Relaxed structures: MgI2 on ZrS2

In the stack, the two sheets are strained by up to about 3% to share a cell.

The stack (I6Mg3S8Zr4), relaxed in r2SCAN+rVV10:
21
Lattice="7.2781 0 0 -3.6391 6.303 0 0 0 23.7669" pbc="T T F"
S 0 2.103 6.981
S 3.64 2.101 6.983
S -1.817 5.253 6.982
S 1.819 5.253 6.982
Zr 0 0.001 8.441
Zr 3.639 0 8.441
Zr -1.817 3.152 8.441
Zr 1.819 3.153 8.441
S 5.457 1.047 9.902
S 1.816 1.055 9.896
S 0.002 4.203 9.91
S 3.644 4.202 9.89
I 2.742 0.164 13.43
I -0.899 2.276 13.43
I 2.727 4.375 13.442
Mg 0.313 0.175 15.091
Mg 3.936 2.254 15.096
Mg 0.311 4.376 15.092
I -2.117 4.371 16.749
I 5.164 0.171 16.754
I 1.523 2.271 16.754
